Relaxed structures: P42/nmc HgI2(001) on Fd-3m Si(100)

4 cells of HgI2(001) on 5 of Si(100), with [010] along [01-3]; the film is strained by −2.5% and −2.5% in the plane and +3.3% along its normal. The learned potential PET-MAD placed the film on the substrate, for up to three pairs of terminations. DFT then relaxed up to 6 Å on each side of the interface, with the rest of the substrate held and the rest of the film rigid, and the same atoms of each slab alone.

The interface (10 H, 16 Hg, 32 I and 85 Si atoms), relaxed in r2SCAN+rVV10:
143
Lattice="3.8403 7.6806 0 -7.6806 3.8403 0 0 0 64" pbc="T T F"
H -1.918 1.659 7.72
H -5.758 5.5 7.72
H -1.918 5.5 7.72
H 1.923 5.5 7.72
H -1.918 9.34 7.72
H -5.766 3.691 8.87
H -1.926 3.691 8.87
H -5.766 7.531 8.87
H -1.926 7.531 8.87
H 1.915 7.531 8.87
Si -1.921 2.223 9.094
Si -5.761 6.063 9.094
Si -1.92 6.063 9.094
Si 1.92 6.063 9.094
Si -1.921 9.904 9.094
Si -0.001 1.895 10.385
Si -3.842 5.736 10.385
Si -0.001 5.736 10.385
Si -3.842 9.576 10.385
Si -0.001 9.576 10.385
Si -3.84 3.818 11.742
Si 0 3.818 11.742
Si -3.84 7.658 11.742
Si 0 7.658 11.742
Si -3.84 11.498 11.742
Si -5.761 3.842 13.098
Si -1.921 3.842 13.098
Si 1.92 3.842 13.098
Si -1.921 7.683 13.098
Si 1.92 7.683 13.098
Si -1.92 1.92 14.452
Si -5.76 5.76 14.452
Si -1.92 5.76 14.452
Si 1.92 5.76 14.452
Si -1.92 9.601 14.452
Si -3.84 1.92 15.81
Si 0 1.92 15.81
Si -3.84 5.76 15.81
Si 0 5.76 15.81
Si -3.84 9.601 15.81
Si 0 0 17.168
Si -3.84 3.84 17.168
Si 0 3.84 17.168
Si -3.84 7.681 17.168
Si 0 7.681 17.168
Si -5.76 3.84 18.525
Si -1.92 3.84 18.525
Si 1.92 3.84 18.525
Si -1.92 7.681 18.525
Si 1.92 7.681 18.525
Si -1.92 1.92 19.883
Si -5.76 5.76 19.883
Si -1.92 5.76 19.883
Si 1.92 5.76 19.883
Si -1.92 9.601 19.883
Si -3.84 1.92 21.241
Si 0 1.92 21.241
Si -3.84 5.76 21.241
Si 0 5.76 21.241
Si -3.84 9.601 21.241
Si 0 0 22.599
Si -3.84 3.84 22.599
Si 0 3.84 22.599
Si -3.84 7.681 22.599
Si 0 7.681 22.599
Si -5.76 3.84 23.956
Si -1.92 3.84 23.956
Si 1.92 3.84 23.956
Si -1.92 7.681 23.956
Si 1.92 7.681 23.956
Si -1.92 1.92 25.314
Si -5.76 5.76 25.314
Si -1.92 5.76 25.314
Si 1.92 5.76 25.314
Si -1.92 9.601 25.314
Si -0.002 1.849 26.674
Si -3.837 1.98 26.657
Si 0.001 5.722 26.655
Si -3.839 5.821 26.678
Si -3.846 9.589 26.705
Si 0.017 7.698 27.922
Si -0.001 3.765 27.995
Si -3.851 3.923 28.029
Si -3.841 7.701 28.122
Si -3.832 11.475 28.115
Si -1.919 3.844 29.375
Si -5.808 7.582 29.436
Si -1.822 7.69 29.371
Si 1.853 7.695 29.409
Si -5.724 3.907 29.469
Si 1.16 5.723 30.489
Si -2.602 1.956 30.624
Si -1.238 5.756 30.577
Si -1.2 9.612 30.595
Si -6.573 5.738 30.714
I -4.867 5.615 32.736
I 1.817 5.722 32.908
I -2.008 9.31 32.938
I -1.88 2.187 33.017
Hg -1.624 5.828 32.982
Hg -6.088 6.244 35.147
I -1.915 5.793 35.669
Hg 1.384 6.785 36.14
Hg 0.049 9.011 36.095
I -4.569 8.507 36.327
I -5.227 3.527 36.642
I -0.55 2.183 36.751
I -1.953 4.759 39.766
I -5.794 6.679 39.766
I -0.033 8.6 39.766
I -3.874 10.52 39.766
Hg -2.913 2.842 41.589
Hg -6.754 4.762 41.589
Hg -0.993 6.682 41.589
Hg -4.834 8.602 41.589
I -0.996 1.874 43.413
I -4.836 3.795 43.413
I 0.924 5.715 43.413
I -2.916 7.635 43.413
I -1.949 4.764 46.253
I -5.789 6.684 46.253
I -0.028 8.604 46.253
I -3.869 10.524 46.253
Hg -0.039 3.796 48.082
Hg -3.879 5.716 48.082
Hg 1.881 7.637 48.082
Hg -1.959 9.557 48.082
I -0.986 1.873 49.91
I -4.827 3.793 49.91
I 0.934 5.713 49.91
I -2.906 7.633 49.91
I -1.946 4.752 52.657
I -5.786 6.672 52.657
I -0.026 8.592 52.657
I -3.866 10.512 52.657
Hg -2.907 2.826 54.478
Hg -6.747 4.746 54.478
Hg -0.987 6.666 54.478
Hg -4.827 8.586 54.478
I -0.987 1.868 56.305
I -4.827 3.789 56.305
I 0.933 5.709 56.305
I -2.907 7.629 56.305

The strained slab of P42/nmc HgI2(001) alone (16 Hg and 32 I atoms), relaxed in r2SCAN+rVV10:
48
Lattice="3.8403 7.6806 0 -7.6806 3.8403 0 0 0 36" pbc="T T F"
I -2.369 4.807 6.535
I -6.155 6.834 6.531
I 0.089 8.376 6.533
I -3.696 10.403 6.528
Hg -0.454 3.998 8.358
Hg -4.296 5.91 8.36
Hg 2.138 7.497 8.357
Hg -1.7 9.42 8.36
I -1.12 1.901 10.14
I -4.961 3.82 10.145
I 0.839 5.727 10.142
I -3.004 7.646 10.142
I -2.067 4.769 12.927
I -5.907 6.689 12.927
I -0.147 8.609 12.927
I -3.987 10.529 12.927
Hg -3.027 2.851 14.751
Hg -6.868 4.771 14.751
Hg -1.107 6.692 14.751
Hg -4.948 8.612 14.751
I -1.11 1.884 16.575
I -4.95 3.804 16.575
I 0.81 5.724 16.575
I -3.03 7.644 16.575
I -2.063 4.773 19.415
I -5.903 6.693 19.415
I -0.142 8.614 19.415
I -3.983 10.534 19.415
Hg -0.153 3.806 21.243
Hg -3.993 5.726 21.243
Hg 1.768 7.646 21.243
Hg -2.073 9.566 21.243
I -1.1 1.882 23.072
I -4.94 3.802 23.072
I 0.82 5.723 23.072
I -3.02 7.643 23.072
I -2.06 4.761 25.818
I -5.9 6.681 25.818
I -0.14 8.601 25.818
I -3.98 10.521 25.818
Hg -3.021 2.835 27.64
Hg -6.861 4.755 27.64
Hg -1.101 6.676 27.64
Hg -4.941 8.596 27.64
I -1.101 1.878 29.466
I -4.941 3.798 29.466
I 0.819 5.718 29.466
I -3.021 7.638 29.466
